Relaxed surfaces of IrCr3Cd2S8 (P4332)

Miller indices refer to the conventional cell with roughly a = 10.3 Å. A slab's termination, or an adsorbate's site, needn't be the most stable one. Unless it was free, the lattice is the bulk crystal's, which may come from another functional.

A (100) slab with CO added as an adsorbate (CCd8Cr12Ir4OS32, net moment 36 μB), relaxed in RPBE with the first 41 atoms held:
58
Lattice="10.4124 0 0 0 10.4124 0 0 0 24.7456" pbc="T T F"
Cd 0.08 0.128 6.688
S 4.088 1.042 6.989
S 1.03 4.114 7.02
S 6.315 9.368 7.041
S 9.371 6.282 7.068
S 8.777 1.632 7.352
S 6.644 3.787 7.441
Ir 9.09 3.974 7.415
S 3.773 6.648 7.424
S 1.597 8.838 7.359
Cr 4.019 9.075 7.441
Cr 6.369 1.333 7.455
Cr 1.343 6.41 7.451
Cd 2.625 2.616 8.323
Cd 7.783 7.775 8.358
S 8.897 3.708 9.667
S 3.711 8.9 9.743
S 6.662 1.487 9.76
Cr 3.933 6.476 9.85
S 1.515 6.705 9.753
Ir 1.329 9.086 9.826
S 1.136 1.092 9.914
Cr 9.097 1.285 9.856
Cr 6.48 3.911 9.851
S 9.323 9.264 9.935
S 4.05 4.046 9.995
S 6.354 6.339 10.038
Cd 10.374 5.219 11.081
Cd 5.168 10.399 11.164
S 1.147 9.28 12.207
S 9.257 1.161 12.251
S 6.342 4.114 12.331
S 4.117 6.355 12.311
Cr 1.274 1.295 12.395
Cr 3.891 3.921 12.389
Ir 6.535 6.532 12.419
Cr 9.139 9.142 12.396
S 1.456 3.72 12.486
S 8.917 6.718 12.502
S 6.721 8.914 12.493
S 3.691 1.498 12.578
Cd 7.811 2.599 13.909
Cd 2.575 7.86 13.862
S 1.357 1.452 14.817
Cr 1.128 3.901 14.78
Cr 9.209 6.557 14.806
S 8.97 8.977 14.82
Cr 6.535 9.226 14.779
S 3.538 3.647 14.876
S 6.778 6.804 14.877
Ir 3.816 1.28 15.086
S 1.095 6.274 15.193
S 4.186 9.287 15.203
S 6.273 1.083 15.258
S 9.268 4.18 15.253
Cd 5.159 5.229 15.626
C 3.687 1.27 16.93
O 3.592 1.287 18.085
